Relaxed structures from a DFT study of atomic O adsorbed on Mo(110) precovered with 9.1 O per nm²

They can include metastable forms and reference structures, such as a clean host or a free molecule. Learned potentials proposed many of the starting structures, and made any amorphous part.

A slab (Mo100O17), relaxed in rev-vdW-DF2 with the first 50 atoms held:
117
Lattice="13.6343 0 0 -4.5448 12.8545 0 0 0 20" pbc="T T F"
Mo 0 0 6
Mo 2.727 0 6
Mo 5.454 0 6
Mo 8.181 0 6
Mo 10.907 0 6
Mo -0.909 2.571 6
Mo 1.818 2.571 6
Mo 4.545 2.571 6
Mo 7.272 2.571 6
Mo 9.998 2.571 6
Mo -1.818 5.142 6
Mo 0.909 5.142 6
Mo 3.636 5.142 6
Mo 6.363 5.142 6
Mo 9.089 5.142 6
Mo -2.727 7.713 6
Mo 0 7.713 6
Mo 2.727 7.713 6
Mo 5.454 7.713 6
Mo 8.181 7.713 6
Mo -3.636 10.284 6
Mo -0.909 10.284 6
Mo 1.818 10.284 6
Mo 4.545 10.284 6
Mo 7.272 10.284 6
Mo 0.909 1.286 8.226
Mo 3.636 1.286 8.226
Mo 6.363 1.286 8.226
Mo 9.089 1.286 8.226
Mo 11.816 1.286 8.226
Mo 0 3.856 8.226
Mo 2.727 3.856 8.226
Mo 5.454 3.856 8.226
Mo 8.181 3.856 8.226
Mo 10.907 3.856 8.226
Mo -0.909 6.427 8.226
Mo 1.818 6.427 8.226
Mo 4.545 6.427 8.226
Mo 7.272 6.427 8.226
Mo 9.999 6.427 8.226
Mo -1.818 8.998 8.226
Mo 0.909 8.998 8.226
Mo 3.636 8.998 8.226
Mo 6.363 8.998 8.226
Mo 9.089 8.998 8.226
Mo -2.727 11.569 8.226
Mo 0 11.569 8.226
Mo 2.727 11.569 8.226
Mo 5.454 11.569 8.226
Mo 8.181 11.569 8.226
Mo 10.928 0.003 10.444
Mo 13.62 0.008 10.449
Mo 1.811 2.543 10.431
Mo 9.978 2.593 10.424
Mo 12.722 2.552 10.403
Mo -1.807 5.118 10.431
Mo 3.62 5.141 10.445
Mo -2.716 7.708 10.42
Mo 9.976 10.297 10.441
Mo 2.697 0 10.47
Mo 5.44 0.006 10.464
Mo 8.2 0.021 10.462
Mo 4.532 2.569 10.466
Mo 7.244 2.598 10.495
Mo 0.904 5.109 10.468
Mo 6.358 5.161 10.49
Mo 9.092 5.158 10.476
Mo 0.008 7.683 10.496
Mo 2.718 7.711 10.473
Mo 5.462 7.737 10.459
Mo 8.202 7.721 10.479
Mo -0.922 10.274 10.497
Mo 1.823 10.296 10.499
Mo 4.556 10.308 10.477
Mo 7.297 10.287 10.453
Mo 11.752 1.307 12.544
Mo 0.833 1.345 12.649
Mo 6.29 1.341 12.636
Mo 2.724 3.792 12.581
Mo 10.975 3.796 12.567
Mo 0.01 3.901 12.629
Mo 10.069 6.363 12.649
Mo -2.762 11.569 12.637
Mo 5.411 11.551 12.638
Mo 9.081 1.231 12.661
Mo 8.204 3.815 12.748
Mo 5.413 4.023 12.72
Mo 1.946 6.411 12.731
Mo 7.256 6.417 12.726
Mo -0.882 6.487 12.664
Mo 4.599 6.577 12.664
Mo 0.952 8.945 12.722
Mo 9.128 8.924 12.651
Mo -1.85 9.032 12.672
Mo 3.638 9.031 12.729
Mo 6.345 9.008 12.695
Mo -0.006 11.575 12.664
Mo 3.566 1.267 12.789
Mo 8.139 11.521 12.784
Mo 2.63 11.651 12.769
O 2.148 0.356 13.844
O 13.032 0.378 13.795
O 7.755 2.143 13.845
O 4.949 2.298 13.82
O 9.733 4.685 13.828
O 3.626 5.129 13.758
O 0.477 5.457 13.829
O 8.779 7.296 13.844
O -1.44 10.683 13.827
O 6.873 4.77 13.921
O 5.943 7.372 13.927
O 2.314 8.04 13.918
O -0.537 8.088 13.871
O 7.819 9.893 13.873
O 4.988 9.964 13.875
O 1.301 10.646 13.88
O 4.082 12.481 13.856

A slab (Mo100O17), relaxed in rev-vdW-DF2 with the first 50 atoms held:
117
Lattice="13.6343 0 0 -4.5448 12.8545 0 0 0 20" pbc="T T F"
Mo 0 0 6
Mo 2.727 0 6
Mo 5.454 0 6
Mo 8.181 0 6
Mo 10.907 0 6
Mo -0.909 2.571 6
Mo 1.818 2.571 6
Mo 4.545 2.571 6
Mo 7.272 2.571 6
Mo 9.998 2.571 6
Mo -1.818 5.142 6
Mo 0.909 5.142 6
Mo 3.636 5.142 6
Mo 6.363 5.142 6
Mo 9.089 5.142 6
Mo -2.727 7.713 6
Mo 0 7.713 6
Mo 2.727 7.713 6
Mo 5.454 7.713 6
Mo 8.181 7.713 6
Mo -3.636 10.284 6
Mo -0.909 10.284 6
Mo 1.818 10.284 6
Mo 4.545 10.284 6
Mo 7.272 10.284 6
Mo 0.909 1.286 8.226
Mo 3.636 1.286 8.226
Mo 6.363 1.286 8.226
Mo 9.089 1.286 8.226
Mo 11.816 1.286 8.226
Mo 0 3.856 8.226
Mo 2.727 3.856 8.226
Mo 5.454 3.856 8.226
Mo 8.181 3.856 8.226
Mo 10.907 3.856 8.226
Mo -0.909 6.427 8.226
Mo 1.818 6.427 8.226
Mo 4.545 6.427 8.226
Mo 7.272 6.427 8.226
Mo 9.999 6.427 8.226
Mo -1.818 8.998 8.226
Mo 0.909 8.998 8.226
Mo 3.636 8.998 8.226
Mo 6.363 8.998 8.226
Mo 9.089 8.998 8.226
Mo -2.727 11.569 8.226
Mo 0 11.569 8.226
Mo 2.727 11.569 8.226
Mo 5.454 11.569 8.226
Mo 8.181 11.569 8.226
Mo 13.617 0.012 10.443
Mo 10.016 2.562 10.431
Mo 0.904 5.115 10.438
Mo 11.813 5.122 10.44
Mo 9.077 5.161 10.438
Mo -2.711 7.686 10.448
Mo 2.718 7.721 10.448
Mo -3.633 10.28 10.416
Mo 1.813 10.282 10.435
Mo 5.453 0.011 10.479
Mo 8.178 0.019 10.488
Mo 10.927 0 10.453
Mo 1.798 2.563 10.479
Mo 4.535 2.575 10.463
Mo 7.291 2.593 10.467
Mo 12.705 2.575 10.46
Mo 3.626 5.137 10.465
Mo 6.333 5.17 10.487
Mo 0.016 7.689 10.474
Mo 5.446 7.734 10.488
Mo 8.172 7.735 10.468
Mo -0.908 10.253 10.477
Mo 4.548 10.307 10.463
Mo 7.286 10.297 10.476
Mo -1.825 12.84 10.5
Mo 0.923 1.261 12.64
Mo 0.007 3.847 12.638
Mo 5.391 3.902 12.637
Mo 10.866 3.868 12.639
Mo 1.789 6.328 12.59
Mo 10.003 6.418 12.588
Mo 9.131 8.955 12.65
Mo 2.697 11.612 12.648
Mo 3.678 1.262 12.654
Mo 9.076 1.308 12.65
Mo 8.181 3.829 12.655
Mo -0.886 6.406 12.702
Mo 7.265 6.409 12.737
Mo 4.497 6.596 12.709
Mo -1.808 9.033 12.657
Mo 1.002 8.991 12.677
Mo 6.312 9.014 12.711
Mo 3.627 9.173 12.684
Mo 0.072 11.447 12.69
Mo 8.213 11.513 12.659
Mo -2.769 11.578 12.671
Mo 5.429 11.601 12.699
Mo 11.793 1.266 12.769
Mo 6.297 1.409 12.774
Mo 2.694 3.835 12.803
O 2.576 7.77 13.745
O 5.057 0.255 13.838
O 2.257 0.356 13.811
O 12.217 2.926 13.818
O 6.844 4.73 13.836
O 4.06 4.886 13.831
O 11.308 5.513 13.817
O 8.748 7.304 13.836
O -0.426 8.066 13.813
O 7.838 9.892 13.841
O -1.391 10.636 13.84
O 4.021 12.544 13.832
O 7.737 2.234 13.866
O 1.305 2.883 13.863
O 5.929 7.37 13.91
O 4.996 9.98 13.917
O 6.889 12.492 13.867

A slab (Mo100O17), relaxed in rev-vdW-DF2 with the first 50 atoms held:
117
Lattice="13.6343 0 0 -4.5448 12.8545 0 0 0 20" pbc="T T F"
Mo 0 0 6
Mo 2.727 0 6
Mo 5.454 0 6
Mo 8.181 0 6
Mo 10.907 0 6
Mo -0.909 2.571 6
Mo 1.818 2.571 6
Mo 4.545 2.571 6
Mo 7.272 2.571 6
Mo 9.998 2.571 6
Mo -1.818 5.142 6
Mo 0.909 5.142 6
Mo 3.636 5.142 6
Mo 6.363 5.142 6
Mo 9.089 5.142 6
Mo -2.727 7.713 6
Mo 0 7.713 6
Mo 2.727 7.713 6
Mo 5.454 7.713 6
Mo 8.181 7.713 6
Mo -3.636 10.284 6
Mo -0.909 10.284 6
Mo 1.818 10.284 6
Mo 4.545 10.284 6
Mo 7.272 10.284 6
Mo 0.909 1.286 8.226
Mo 3.636 1.286 8.226
Mo 6.363 1.286 8.226
Mo 9.089 1.286 8.226
Mo 11.816 1.286 8.226
Mo 0 3.856 8.226
Mo 2.727 3.856 8.226
Mo 5.454 3.856 8.226
Mo 8.181 3.856 8.226
Mo 10.907 3.856 8.226
Mo -0.909 6.427 8.226
Mo 1.818 6.427 8.226
Mo 4.545 6.427 8.226
Mo 7.272 6.427 8.226
Mo 9.999 6.427 8.226
Mo -1.818 8.998 8.226
Mo 0.909 8.998 8.226
Mo 3.636 8.998 8.226
Mo 6.363 8.998 8.226
Mo 9.089 8.998 8.226
Mo -2.727 11.569 8.226
Mo 0 11.569 8.226
Mo 2.727 11.569 8.226
Mo 5.454 11.569 8.226
Mo 8.181 11.569 8.226
Mo 8.199 0.004 10.44
Mo 7.271 2.579 10.416
Mo 0.912 5.129 10.436
Mo 9.101 5.116 10.449
Mo 6.353 5.167 10.443
Mo 8.197 7.682 10.44
Mo 4.564 10.294 10.45
Mo 7.252 10.286 10.434
Mo 2.729 0.001 10.459
Mo 5.451 0.029 10.492
Mo 10.894 -0.001 10.458
Mo 12.731 2.531 10.472
Mo 1.807 2.573 10.451
Mo 4.543 2.62 10.469
Mo 9.996 2.562 10.487
Mo -1.799 5.104 10.46
Mo 3.605 5.176 10.488
Mo -2.696 7.67 10.475
Mo 0.007 7.71 10.477
Mo 2.733 7.747 10.47
Mo 5.451 7.736 10.464
Mo 9.982 10.239 10.46
Mo -0.906 10.278 10.458
Mo 1.825 10.32 10.485
Mo 9.097 12.828 10.497
Mo 2.598 3.929 12.65
Mo 8.138 3.894 12.646
Mo -0.796 6.218 12.647
Mo 7.3 6.441 12.592
Mo -1.744 8.899 12.64
Mo 6.395 8.983 12.645
Mo 2.688 11.63 12.646
Mo 0.986 1.17 12.671
Mo 11.853 1.2 12.703
Mo 6.394 1.297 12.672
Mo 9.052 1.312 12.667
Mo 3.595 1.499 12.697
Mo -0.054 3.658 12.704
Mo 5.453 3.849 12.663
Mo 10.928 3.808 12.67
Mo 4.559 6.432 12.739
Mo 10.07 6.381 12.705
Mo 1.867 6.677 12.667
Mo 9.099 8.974 12.66
Mo 3.617 9.07 12.688
Mo -2.713 11.368 12.686
Mo 8.187 11.506 12.658
Mo -0.128 11.646 12.659
Mo 0.9 9.178 12.768
Mo 5.452 11.57 12.759
O 0.913 5.16 13.686
O -1.757 12.818 13.744
O 13.228 0.261 13.842
O 9.462 2.964 13.82
O 4.071 4.753 13.826
O 8.596 5.536 13.82
O 6.037 7.334 13.832
O -0.319 7.895 13.761
O 10.462 8.026 13.829
O 1.306 12.532 13.806
O 10.376 0.342 13.879
O 5.024 2.254 13.856
O 12.212 2.847 13.913
O 3.239 7.428 13.909
O 5.092 9.941 13.867
O 2.287 10.052 13.889
O 9.525 10.56 13.865

A slab (Mo100O17), relaxed in rev-vdW-DF2 with the first 50 atoms held:
117
Lattice="13.6343 0 0 -4.5448 12.8545 0 0 0 20" pbc="T T F"
Mo 0 0 6
Mo 2.727 0 6
Mo 5.454 0 6
Mo 8.181 0 6
Mo 10.907 0 6
Mo -0.909 2.571 6
Mo 1.818 2.571 6
Mo 4.545 2.571 6
Mo 7.272 2.571 6
Mo 9.998 2.571 6
Mo -1.818 5.142 6
Mo 0.909 5.142 6
Mo 3.636 5.142 6
Mo 6.363 5.142 6
Mo 9.089 5.142 6
Mo -2.727 7.713 6
Mo 0 7.713 6
Mo 2.727 7.713 6
Mo 5.454 7.713 6
Mo 8.181 7.713 6
Mo -3.636 10.284 6
Mo -0.909 10.284 6
Mo 1.818 10.284 6
Mo 4.545 10.284 6
Mo 7.272 10.284 6
Mo 0.909 1.286 8.226
Mo 3.636 1.286 8.226
Mo 6.363 1.286 8.226
Mo 9.089 1.286 8.226
Mo 11.816 1.286 8.226
Mo 0 3.856 8.226
Mo 2.727 3.856 8.226
Mo 5.454 3.856 8.226
Mo 8.181 3.856 8.226
Mo 10.907 3.856 8.226
Mo -0.909 6.427 8.226
Mo 1.818 6.427 8.226
Mo 4.545 6.427 8.226
Mo 7.272 6.427 8.226
Mo 9.999 6.427 8.226
Mo -1.818 8.998 8.226
Mo 0.909 8.998 8.226
Mo 3.636 8.998 8.226
Mo 6.363 8.998 8.226
Mo 9.089 8.998 8.226
Mo -2.727 11.569 8.226
Mo 0 11.569 8.226
Mo 2.727 11.569 8.226
Mo 5.454 11.569 8.226
Mo 8.181 11.569 8.226
Mo 10.895 0.022 10.42
Mo 12.727 2.56 10.421
Mo 3.632 5.133 10.438
Mo 11.809 5.146 10.416
Mo 10.883 7.727 10.438
Mo 7.297 10.28 10.445
Mo 9.986 10.284 10.431
Mo -4.533 12.838 10.424
Mo 8.161 0.022 10.492
Mo 1.821 2.553 10.495
Mo 4.549 2.578 10.456
Mo 7.265 2.586 10.492
Mo 9.997 2.585 10.473
Mo 0.896 5.126 10.47
Mo 6.371 5.151 10.469
Mo 9.101 5.15 10.478
Mo -0.015 7.709 10.498
Mo 2.722 7.721 10.478
Mo 5.455 7.723 10.485
Mo 8.203 7.706 10.456
Mo -0.94 10.279 10.479
Mo 1.812 10.282 10.458
Mo 4.567 10.299 10.465
Mo -1.812 12.838 10.468
Mo 0.902 12.843 10.47
Mo 8.142 11.587 12.546
Mo 11.879 1.234 12.567
Mo 10.944 3.801 12.645
Mo 4.518 6.439 12.623
Mo -1.825 9.029 12.637
Mo 6.335 8.985 12.647
Mo 2.707 11.579 12.643
Mo 3.659 1.204 12.654
Mo 0.87 1.366 12.666
Mo 6.345 1.37 12.713
Mo 8.122 3.841 12.712
Mo -0.025 3.941 12.653
Mo 2.774 3.876 12.673
Mo 5.417 3.95 12.739
Mo 1.878 6.333 12.7
Mo 7.25 6.436 12.703
Mo 10.029 6.369 12.658
Mo -0.966 6.475 12.669
Mo 0.937 8.986 12.651
Mo 5.475 11.524 12.655
Mo -2.758 11.627 12.699
Mo 9.135 1.253 12.752
Mo 9.078 8.967 12.763
Mo 3.573 9.098 12.784
Mo 0.019 11.543 12.801
O 10.628 2.134 13.829
O 4.17 2.821 13.831
O 1.322 3.003 13.818
O 9.655 4.739 13.836
O 0.404 5.545 13.848
O 5.831 7.364 13.828
O -0.494 8.108 13.812
O 9.399 10.662 13.819
O 4.145 12.435 13.838
O 2.204 0.414 13.856
O 7.759 2.188 13.906
O 6.793 4.813 13.91
O 8.696 7.346 13.868
O 2.303 7.991 13.853
O 5.027 9.93 13.87
O -1.393 10.63 13.864
O 1.383 12.538 13.867

A slab (Mo100O16), relaxed in rev-vdW-DF2 with the first 50 atoms held:
116
Lattice="13.6343 0 0 -4.5448 12.8545 0 0 0 20" pbc="T T F"
Mo 0 0 6
Mo 2.727 0 6
Mo 5.454 0 6
Mo 8.181 0 6
Mo 10.907 0 6
Mo -0.909 2.571 6
Mo 1.818 2.571 6
Mo 4.545 2.571 6
Mo 7.272 2.571 6
Mo 9.998 2.571 6
Mo -1.818 5.142 6
Mo 0.909 5.142 6
Mo 3.636 5.142 6
Mo 6.363 5.142 6
Mo 9.089 5.142 6
Mo -2.727 7.713 6
Mo 0 7.713 6
Mo 2.727 7.713 6
Mo 5.454 7.713 6
Mo 8.181 7.713 6
Mo -3.636 10.284 6
Mo -0.909 10.284 6
Mo 1.818 10.284 6
Mo 4.545 10.284 6
Mo 7.272 10.284 6
Mo 0.909 1.286 8.226
Mo 3.636 1.286 8.226
Mo 6.363 1.286 8.226
Mo 9.089 1.286 8.226
Mo 11.816 1.286 8.226
Mo 0 3.856 8.226
Mo 2.727 3.856 8.226
Mo 5.454 3.856 8.226
Mo 8.181 3.856 8.226
Mo 10.907 3.856 8.226
Mo -0.909 6.427 8.226
Mo 1.818 6.427 8.226
Mo 4.545 6.427 8.226
Mo 7.272 6.427 8.226
Mo 9.999 6.427 8.226
Mo -1.818 8.998 8.226
Mo 0.909 8.998 8.226
Mo 3.636 8.998 8.226
Mo 6.363 8.998 8.226
Mo 9.089 8.998 8.226
Mo -2.727 11.569 8.226
Mo 0 11.569 8.226
Mo 2.727 11.569 8.226
Mo 5.454 11.569 8.226
Mo 8.181 11.569 8.226
Mo 10.893 0.015 10.424
Mo 12.723 2.564 10.425
Mo 3.633 5.146 10.44
Mo 11.804 5.148 10.417
Mo 2.719 7.716 10.444
Mo 10.879 7.725 10.443
Mo 7.3 10.278 10.449
Mo 9.989 10.281 10.437
Mo -4.532 12.839 10.425
Mo 8.163 0.019 10.493
Mo 1.818 2.56 10.495
Mo 4.546 2.579 10.456
Mo 7.266 2.587 10.492
Mo 9.995 2.585 10.473
Mo 0.887 5.141 10.481
Mo 6.377 5.149 10.468
Mo 9.101 5.149 10.482
Mo -0.026 7.714 10.483
Mo 5.466 7.713 10.476
Mo 8.204 7.707 10.46
Mo -0.941 10.277 10.48
Mo 1.805 10.282 10.45
Mo 4.561 10.287 10.477
Mo -1.814 12.838 10.47
Mo 0.902 12.846 10.468
Mo 8.139 11.582 12.55
Mo 11.876 1.23 12.567
Mo 10.941 3.798 12.649
Mo 4.453 6.475 12.625
Mo -1.818 9.03 12.635
Mo 0.998 8.968 12.629
Mo 2.711 11.597 12.647
Mo 3.656 1.218 12.665
Mo 9.127 1.25 12.747
Mo 0.866 1.365 12.666
Mo 6.348 1.369 12.719
Mo 8.12 3.84 12.717
Mo -0.039 3.941 12.664
Mo 2.761 3.875 12.661
Mo 5.409 3.948 12.725
Mo 1.865 6.376 12.664
Mo 7.23 6.43 12.694
Mo 10.026 6.363 12.666
Mo -0.971 6.481 12.677
Mo 6.341 8.981 12.654
Mo 3.548 9.069 12.671
Mo 5.474 11.514 12.668
Mo -2.751 11.627 12.695
Mo 9.075 8.958 12.787
Mo 0.033 11.577 12.789
O 10.627 2.127 13.829
O 4.125 2.846 13.834
O 1.309 3.004 13.818
O 9.648 4.734 13.842
O 0.441 5.568 13.833
O 5.818 7.37 13.818
O -0.428 8.114 13.795
O 4.976 9.894 13.836
O -1.365 10.632 13.843
O 9.405 10.665 13.818
O 2.197 0.415 13.858
O 7.757 2.189 13.911
O 6.775 4.807 13.906
O 8.694 7.337 13.876
O 4.154 12.433 13.853
O 1.4 12.541 13.878
